Relaxed structures from a DFT study of Ru(EtCp)2 adsorbed on hydroxylated monoclinic ZrO2(-111), with 4.5 bridging OH per nm²

They can include metastable forms and reference structures, such as a clean host or a free molecule. Learned potentials proposed many of the starting structures, and made any amorphous part.

A slab (C14H30O78RuZr36), relaxed in r2SCAN+rVV10 with the first 45 atoms held:
159
Lattice="11.9703 0 0 -4.9808 11.1149 0 0 0 34" pbc="T T F"
H 0.136 2.003 5.001
H 6.455 5.707 5.001
H 0.808 9.414 5
H 7.439 2.711 5.131
H 1.79 6.416 5.131
H -3.862 10.115 5.135
O -0.314 2.757 5.399
O 6.005 6.461 5.4
O 0.357 10.167 5.4
O 7.946 3.331 5.665
O 2.297 7.037 5.664
O -3.355 10.739 5.665
O 10.665 0.424 6.316
O 5.014 4.129 6.315
O -0.636 7.834 6.316
O 4.149 0.677 6.63
O 8.146 0.699 6.563
Zr 9.684 2.355 6.648
O -1.501 4.382 6.631
O 2.496 4.404 6.561
Zr 4.033 6.059 6.648
O -3.155 8.109 6.562
O 4.819 8.087 6.63
Zr -1.617 9.764 6.647
Zr 3.741 2.632 7.046
Zr -1.91 6.337 7.046
Zr 4.411 10.042 7.046
Zr 6.226 0.108 7.101
Zr 0.575 3.813 7.1
Zr 6.894 7.518 7.101
O 1.75 2.014 7.175
O 8.07 5.719 7.178
O 2.42 9.424 7.178
Zr 0.501 0.4 7.405
Zr 6.821 4.106 7.405
Zr 1.17 7.811 7.405
O 5.89 2.14 7.743
O 0.24 5.845 7.743
O 6.559 9.55 7.743
O -0.659 2.231 8.026
O 5.661 5.936 8.027
O 0.011 9.641 8.027
O 8.57 3.07 8.241
O 2.919 6.775 8.241
O -2.731 10.48 8.24
O 3.798 3.011 8.988
O -1.852 6.72 8.987
O 4.466 10.424 8.993
O 6.69 0.196 9.323
O 1.036 3.899 9.314
O 7.351 7.609 9.319
O 0.24 0.315 9.545
O 6.561 4.018 9.546
O 0.911 7.724 9.547
Zr 5.564 2.028 9.844
Zr -0.088 5.734 9.844
Zr 6.223 9.446 9.856
O 4.247 0.463 10.007
O -1.406 4.17 10.004
O 4.913 7.873 10.018
Zr -0.284 2.34 10.167
Zr 6.036 6.046 10.169
Zr 0.388 9.751 10.168
Zr 8.619 3.56 10.258
Zr 2.967 7.257 10.263
Zr -2.68 10.965 10.257
O 9.742 1.73 10.421
O 4.09 5.427 10.414
O -1.557 9.135 10.418
Zr 8.436 0.156 10.601
Zr 2.774 3.862 10.584
Zr -2.877 7.569 10.58
O 1.778 1.873 10.879
O 8.094 5.585 10.877
O 2.447 9.282 10.889
O 7.306 1.994 11.116
O 1.648 5.694 11.113
O -3.996 9.406 11.107
O 4.54 2.877 11.441
O -1.111 6.583 11.442
O 5.209 10.297 11.463
O -0.214 2.857 12.186
O 6.088 6.525 12.196
O 0.438 10.245 12.193
O 8.99 3.685 12.391
O 3.335 7.346 12.394
O -2.305 11.07 12.392
O 8.088 0.045 12.711
O 2.447 3.75 12.69
O -3.204 7.457 12.683
Zr 1.529 1.777 13.013
Zr 7.841 5.49 13.019
Zr 2.194 9.182 13.019
O 0.265 0.18 13.249
Zr 7.76 2.09 13.312
O 6.585 3.885 13.255
Zr 2.116 5.784 13.332
O 0.935 7.584 13.271
Zr -3.545 9.494 13.313
Zr 4.598 3.256 13.38
Zr -1.053 6.965 13.379
Zr 5.261 10.673 13.429
O 9.841 1.552 13.733
Zr -1.351 3.554 13.767
O 4.185 5.211 13.806
Zr 4.968 7.243 13.788
O -1.466 8.924 13.8
O 6.514 8.88 13.816
Zr -0.685 10.945 13.783
O 5.841 1.492 13.875
O 0.189 5.194 13.87
O 3.319 1.756 14.118
O -2.333 5.473 14.126
O 3.988 9.143 14.093
O 0.391 2.548 14.754
O 6.711 6.27 14.771
O 1.061 9.981 14.759
O 8.628 3.12 15.036
O 3 6.835 15.042
O -2.671 10.54 15.036
H 1.578 10.644 15.231
H 0.887 3.17 15.297
H 7.219 6.915 15.275
H 1.867 0.188 15.425
H 8.168 3.87 15.431
H 2.556 7.6 15.424
H 11.406 0.688 15.735
C 5.802 11.068 16.231
H 8.788 0.975 16.268
C 9.384 0.112 16.538
H 7.233 9.425 16.747
H -1.138 2.947 16.812
C 6.232 9.826 16.804
H 2.039 9.26 16.979
H -1.589 4.634 17.13
C 3.972 10.085 17.288
C 5.106 9.222 17.439
C -1.146 3.737 17.566
H -0.111 3.971 17.828
C 2.576 9.819 17.756
H 2.053 10.777 17.848
H 5.111 8.275 17.958
Ru 10.515 0.042 18.381
H 8.981 3.151 18.514
H 0.728 1.926 18.812
C 10.034 3.272 18.784
H 2.941 8.064 18.982
C 2.489 9.054 19.07
C -0.106 1.47 19.324
C 10.527 1.984 19.369
H 1.449 8.915 19.369
H 10.067 4.047 19.56
H 3.013 9.592 19.863
C -0.062 0.244 20.052
C 9.75 1.059 20.141
H -4.175 10.734 20.192
H 8.699 1.163 20.366
C 5.617 11.102 20.558
H 5.325 10.251 21.154

A slab (C14H30O78RuZr36), relaxed in r2SCAN+rVV10 with the first 45 atoms held:
159
Lattice="11.9703 0 0 -4.9808 11.1149 0 0 0 34" pbc="T T F"
H 0.136 2.003 5.001
H 6.455 5.707 5.001
H 0.808 9.414 5
H 7.439 2.711 5.131
H 1.79 6.416 5.131
H -3.862 10.115 5.135
O -0.314 2.757 5.399
O 6.005 6.461 5.4
O 0.357 10.167 5.4
O 7.946 3.331 5.665
O 2.297 7.037 5.664
O -3.355 10.739 5.665
O 10.665 0.424 6.316
O 5.014 4.129 6.315
O -0.636 7.834 6.316
O 4.149 0.677 6.63
O 8.146 0.699 6.563
Zr 9.684 2.355 6.648
O -1.501 4.382 6.631
O 2.496 4.404 6.561
Zr 4.033 6.059 6.648
O -3.155 8.109 6.562
O 4.819 8.087 6.63
Zr -1.617 9.764 6.647
Zr 3.741 2.632 7.046
Zr -1.91 6.337 7.046
Zr 4.411 10.042 7.046
Zr 6.226 0.108 7.101
Zr 0.575 3.813 7.1
Zr 6.894 7.518 7.101
O 1.75 2.014 7.175
O 8.07 5.719 7.178
O 2.42 9.424 7.178
Zr 0.501 0.4 7.405
Zr 6.821 4.106 7.405
Zr 1.17 7.811 7.405
O 5.89 2.14 7.743
O 0.24 5.845 7.743
O 6.559 9.55 7.743
O -0.659 2.231 8.026
O 5.661 5.936 8.027
O 0.011 9.641 8.027
O 8.57 3.07 8.241
O 2.919 6.775 8.241
O -2.731 10.48 8.24
O 3.798 3.012 8.988
O -1.852 6.721 8.987
O 4.466 10.424 8.993
O 6.691 0.196 9.323
O 1.036 3.9 9.314
O 7.351 7.609 9.319
O 0.241 0.316 9.545
O 6.561 4.019 9.546
O 0.912 7.725 9.547
Zr 5.564 2.029 9.843
Zr -0.087 5.735 9.844
Zr 6.223 9.447 9.856
O 4.248 0.464 10.007
O -1.405 4.171 10.003
O 4.913 7.874 10.018
Zr -0.283 2.341 10.167
Zr 6.037 6.046 10.169
Zr 0.389 9.752 10.169
Zr 8.62 3.561 10.258
Zr 2.968 7.258 10.263
Zr -2.68 10.966 10.257
O 9.743 1.731 10.421
O 4.09 5.428 10.415
O -1.557 9.136 10.418
Zr 8.437 0.156 10.601
Zr 2.775 3.864 10.583
Zr -2.876 7.57 10.58
O 1.779 1.874 10.877
O 8.095 5.585 10.876
O 2.448 9.283 10.889
O 7.306 1.995 11.115
O 1.649 5.695 11.112
O -3.995 9.407 11.107
O 4.539 2.877 11.44
O -1.11 6.583 11.441
O 5.21 10.296 11.464
O -0.213 2.859 12.185
O 6.09 6.529 12.196
O 0.44 10.246 12.194
O 8.992 3.686 12.391
O 3.337 7.348 12.395
O -2.303 11.071 12.392
O 8.09 0.046 12.711
O 2.449 3.752 12.689
O -3.203 7.458 12.683
Zr 1.532 1.778 13.011
Zr 7.842 5.492 13.019
Zr 2.196 9.184 13.021
O 0.267 0.182 13.245
O 6.585 3.886 13.25
Zr 7.76 2.091 13.311
Zr 2.117 5.786 13.331
O 0.937 7.586 13.27
Zr -3.544 9.496 13.313
Zr 4.599 3.258 13.379
Zr -1.052 6.967 13.379
Zr 5.264 10.675 13.43
O 9.843 1.555 13.735
Zr -1.35 3.556 13.767
O 4.186 5.213 13.806
Zr 4.97 7.245 13.788
O -1.465 8.925 13.801
O 6.516 8.883 13.82
Zr -0.683 10.947 13.784
O 5.842 1.494 13.874
O 0.19 5.196 13.87
O 3.321 1.757 14.118
O -2.332 5.473 14.125
O 3.99 9.146 14.096
O 0.398 2.551 14.749
O 6.712 6.27 14.771
O 1.063 9.981 14.762
O 8.62 3.121 15.034
O 3.001 6.837 15.041
O -2.667 10.543 15.035
H 1.581 10.641 15.237
H 0.893 3.175 15.29
H 7.221 6.913 15.276
H 1.873 0.193 15.424
H 8.158 3.87 15.428
H 2.555 7.601 15.424
H 11.445 0.703 15.711
H 8.828 0.994 16.242
C 5.845 11.093 16.227
C 9.428 0.141 16.532
H -1.121 3.019 16.75
H 7.284 9.471 16.784
C 6.281 9.87 16.833
H -1.627 4.7 17.024
H 2.094 9.291 17.033
C 4.022 10.135 17.316
C -1.16 3.827 17.484
C 5.16 9.281 17.49
H -0.135 4.099 17.747
C 2.627 9.879 17.792
H 2.1 10.837 17.851
H 5.17 8.351 18.037
Ru 10.564 0.131 18.373
H 8.978 3.21 18.433
H 0.744 2.067 18.723
C 10.026 3.363 18.705
H 3 8.169 19.078
C 2.543 9.158 19.132
C -0.072 1.608 19.26
C 10.551 2.098 19.312
H 1.504 9.025 19.435
H 10.035 4.151 19.468
H 3.064 9.727 19.904
C 0.006 0.402 20.017
C 9.804 1.177 20.119
H -4.092 10.913 20.159
H 8.754 1.268 20.358
C 10.678 0.133 20.55
H 5.429 10.408 21.172

A slab (C14H30O78RuZr36), relaxed in r2SCAN+rVV10 with the first 45 atoms held:
159
Lattice="11.9703 0 0 -4.9808 11.1149 0 0 0 34" pbc="T T F"
H 0.136 2.003 5.001
H 6.455 5.707 5.001
H 0.808 9.414 5
H 7.439 2.711 5.131
H 1.79 6.416 5.131
H -3.862 10.115 5.135
O -0.314 2.757 5.399
O 6.005 6.461 5.4
O 0.357 10.167 5.4
O 7.946 3.331 5.665
O 2.297 7.037 5.664
O -3.355 10.739 5.665
O 10.665 0.424 6.316
O 5.014 4.129 6.315
O -0.636 7.834 6.316
O 4.149 0.677 6.63
O 8.146 0.699 6.563
Zr 9.684 2.355 6.648
O -1.501 4.382 6.631
O 2.496 4.404 6.561
Zr 4.033 6.059 6.648
O -3.155 8.109 6.562
O 4.819 8.087 6.63
Zr -1.617 9.764 6.647
Zr 3.741 2.632 7.046
Zr -1.91 6.337 7.046
Zr 4.411 10.042 7.046
Zr 6.226 0.108 7.101
Zr 0.575 3.813 7.1
Zr 6.894 7.518 7.101
O 1.75 2.014 7.175
O 8.07 5.719 7.178
O 2.42 9.424 7.178
Zr 0.501 0.4 7.405
Zr 6.821 4.106 7.405
Zr 1.17 7.811 7.405
O 5.89 2.14 7.743
O 0.24 5.845 7.743
O 6.559 9.55 7.743
O -0.659 2.231 8.026
O 5.661 5.936 8.027
O 0.011 9.641 8.027
O 8.57 3.07 8.241
O 2.919 6.775 8.241
O -2.731 10.48 8.24
O 3.795 3.011 8.993
O -1.853 6.713 8.989
O 4.468 10.423 8.986
O 6.682 0.198 9.32
O 1.039 3.901 9.322
O 7.356 7.603 9.315
O 0.243 0.315 9.546
O 6.561 4.022 9.544
O 0.91 7.721 9.546
Zr -0.085 5.734 9.845
Zr 6.234 9.438 9.842
Zr 5.554 2.036 9.852
O 4.246 0.464 10.022
O -1.402 4.169 10.009
O 4.916 7.873 10.01
Zr -0.281 2.34 10.169
Zr 6.036 6.044 10.169
Zr 0.386 9.748 10.17
Zr 8.622 3.559 10.257
Zr 2.969 7.261 10.26
Zr -2.682 10.962 10.264
O 9.743 1.726 10.418
O 4.09 5.433 10.418
O -1.561 9.132 10.412
Zr 8.425 0.159 10.577
Zr 2.781 3.863 10.6
Zr -2.875 7.567 10.585
O 1.779 1.872 10.889
O 8.095 5.579 10.884
O 2.446 9.284 10.876
O 7.306 2.001 11.107
O 1.653 5.698 11.122
O -4 9.399 11.111
O -1.11 6.584 11.443
O 5.208 10.286 11.434
O 4.546 2.898 11.455
O -0.227 2.835 12.194
O 6.097 6.54 12.197
O 0.435 10.214 12.197
O 8.993 3.666 12.392
O 3.342 7.373 12.393
O -2.308 11.055 12.395
O 8.092 0.044 12.674
O 2.442 3.751 12.706
O -3.206 7.456 12.69
Zr 1.524 1.773 13.021
Zr 7.843 5.485 13.021
Zr 2.192 9.191 13.017
O 0.268 0.169 13.249
Zr 7.764 2.083 13.3
O 6.593 3.882 13.283
Zr 2.116 5.791 13.332
O 0.94 7.582 13.272
Zr -3.534 9.489 13.33
Zr 4.6 3.254 13.415
Zr -1.051 6.961 13.383
Zr 5.27 10.67 13.37
O 5.84 1.46 13.776
O 9.828 1.509 13.78
Zr -1.351 3.539 13.785
O 4.186 5.235 13.789
Zr 4.968 7.258 13.78
O -1.465 8.915 13.81
Zr -0.68 10.948 13.79
O 0.19 5.191 13.877
O 6.512 8.897 13.871
O 3.318 1.744 14.1
O -2.333 5.468 14.124
O 3.994 9.184 14.114
O 0.359 2.528 14.762
O 6.697 6.261 14.777
O 1.068 9.976 14.768
O 8.678 3.138 15.028
O 3.017 6.882 15.03
O -2.656 10.545 15.037
H 0.858 3.141 15.313
H 7.213 6.883 15.302
H 1.563 10.63 15.274
H 1.882 0.195 15.423
H 8.251 3.918 15.399
H 2.571 7.652 15.4
H 2.391 4.04 15.631
H 5.63 4.318 15.964
C 5.251 3.395 16.392
H 7.072 2.095 16.515
C 6.017 2.224 16.709
C 2.765 4.135 16.665
H 3.146 5.156 16.71
C 3.895 3.175 16.832
H 7.725 4.837 17.245
C 5.138 1.271 17.305
C 3.836 1.855 17.381
H 0.837 4.689 17.474
H 8.461 6.426 17.528
H 1.157 2.954 17.551
C 1.615 3.942 17.644
H 5.406 0.285 17.655
H 2.959 1.377 17.79
C 8.041 5.544 18.015
H 6.106 6.448 18.312
Ru 5.231 3.078 18.539
H 8.842 5.075 18.589
H 1.973 4.044 18.671
C 6.858 5.915 18.901
C 6.198 4.742 19.56
H 7.193 6.613 19.679
H 7.85 3.247 19.813
H 4.088 5.449 19.796
C 6.817 3.516 19.969
C 4.822 4.672 19.956
C 5.83 2.699 20.601
C 4.595 3.416 20.597
H 5.99 1.714 21.012
H 3.659 3.07 21.007

A slab (C14H30O78RuZr36), relaxed in r2SCAN+rVV10 with the first 45 atoms held:
159
Lattice="11.9703 0 0 -4.9808 11.1149 0 0 0 34" pbc="T T F"
H 0.136 2.003 5.001
H 6.455 5.707 5.001
H 0.808 9.414 5
H 7.439 2.711 5.131
H 1.79 6.416 5.131
H -3.862 10.115 5.135
O -0.314 2.757 5.399
O 6.005 6.461 5.4
O 0.357 10.167 5.4
O 7.946 3.331 5.665
O 2.297 7.037 5.664
O -3.355 10.739 5.665
O 10.665 0.424 6.316
O 5.014 4.129 6.315
O -0.636 7.834 6.316
O 4.149 0.677 6.63
O 8.146 0.699 6.563
Zr 9.684 2.355 6.648
O -1.501 4.382 6.631
O 2.496 4.404 6.561
Zr 4.033 6.059 6.648
O -3.155 8.109 6.562
O 4.819 8.087 6.63
Zr -1.617 9.764 6.647
Zr 3.741 2.632 7.046
Zr -1.91 6.337 7.046
Zr 4.411 10.042 7.046
Zr 6.226 0.108 7.101
Zr 0.575 3.813 7.1
Zr 6.894 7.518 7.101
O 1.75 2.014 7.175
O 8.07 5.719 7.178
O 2.42 9.424 7.178
Zr 0.501 0.4 7.405
Zr 6.821 4.106 7.405
Zr 1.17 7.811 7.405
O 5.89 2.14 7.743
O 0.24 5.845 7.743
O 6.559 9.55 7.743
O -0.659 2.231 8.026
O 5.661 5.936 8.027
O 0.011 9.641 8.027
O 8.57 3.07 8.241
O 2.919 6.775 8.241
O -2.731 10.48 8.24
O 3.796 3.013 8.993
O -1.853 6.714 8.989
O 4.469 10.426 8.986
O 6.681 0.2 9.318
O 1.04 3.901 9.323
O 7.357 7.603 9.315
O 0.243 0.315 9.546
O 6.562 4.022 9.545
O 0.91 7.722 9.545
Zr -0.086 5.734 9.845
Zr 6.233 9.439 9.844
Zr 5.554 2.037 9.855
O 4.244 0.464 10.019
O -1.402 4.168 10.01
O 4.915 7.875 10.004
Zr -0.28 2.342 10.17
Zr 6.037 6.045 10.168
Zr 0.386 9.75 10.165
Zr 8.622 3.556 10.259
Zr 2.97 7.265 10.257
Zr -2.683 10.962 10.263
O 9.745 1.726 10.421
O 4.092 5.436 10.418
O -1.56 9.132 10.412
Zr 8.425 0.16 10.579
Zr 2.786 3.862 10.602
Zr -2.875 7.567 10.586
O 1.778 1.873 10.889
O 8.1 5.577 10.884
O 2.444 9.291 10.874
O 7.306 2 11.107
O 1.656 5.7 11.118
O -4.002 9.397 11.111
O -1.107 6.585 11.444
O 5.208 10.287 11.439
O 4.543 2.892 11.461
O -0.23 2.837 12.198
O 6.11 6.561 12.185
O 0.439 10.226 12.193
O 8.997 3.663 12.398
O 3.337 7.392 12.388
O -2.313 11.048 12.391
O 8.099 0.049 12.681
O 2.436 3.748 12.711
O -3.201 7.456 12.693
Zr 1.526 1.772 13.022
Zr 7.848 5.484 13.019
Zr 2.193 9.195 13.017
O 0.265 0.174 13.256
Zr 7.762 2.085 13.312
O 6.588 3.888 13.268
Zr 2.115 5.795 13.314
O 0.939 7.588 13.27
Zr -3.535 9.491 13.331
Zr 4.594 3.264 13.427
Zr -1.05 6.962 13.384
Zr 5.268 10.673 13.376
O 4.19 5.259 13.71
O 5.848 1.466 13.8
O 9.837 1.515 13.802
Zr -1.347 3.536 13.789
Zr 4.967 7.262 13.763
O -1.464 8.918 13.814
Zr -0.678 10.949 13.777
O 0.192 5.195 13.876
O 6.51 8.902 13.87
O 3.326 1.731 14.082
O -2.33 5.462 14.123
O 3.988 9.18 14.121
O 0.398 2.557 14.77
O 6.699 6.267 14.768
O 1.063 9.976 14.768
O 8.63 3.125 15.045
O 3.014 6.83 15.036
O -2.663 10.548 15.039
H 0.93 3.191 15.265
H 7.204 6.909 15.278
H 1.573 10.613 15.28
H 1.872 0.199 15.421
H 8.18 3.888 15.425
H 2.563 7.583 15.434
H 5.619 4.509 15.797
C 5.016 3.718 16.227
H 3.013 4.699 16.4
H 6.473 2.045 16.528
C 3.622 3.823 16.574
C 5.47 2.426 16.655
H -0.774 10.742 16.917
C 4.372 1.724 17.246
C 3.235 2.597 17.197
H 2.248 2.363 17.567
C 4.408 0.315 17.75
H 5.424 0.094 18.092
Ru 4.805 3.551 18.379
H 2.381 0.139 18.503
H 7.628 1.696 18.59
H 8.231 4.153 18.583
C 3.406 0.029 18.86
H 6.277 6.013 18.884
H 9.275 1.991 19.161
H -1.465 10.123 19.228
C 8.22 2.152 19.385
C 5.814 5.184 19.399
C 7.91 3.639 19.495
H 3.55 0.72 19.694
C 6.466 3.952 19.734
H 3.72 5.902 19.736
C 4.462 5.126 19.85
H 7.995 1.629 20.316
H 8.501 4.073 20.312
C 5.494 3.133 20.397
C 4.261 3.854 20.465
H 5.664 2.139 20.781
H 3.343 3.5 20.908
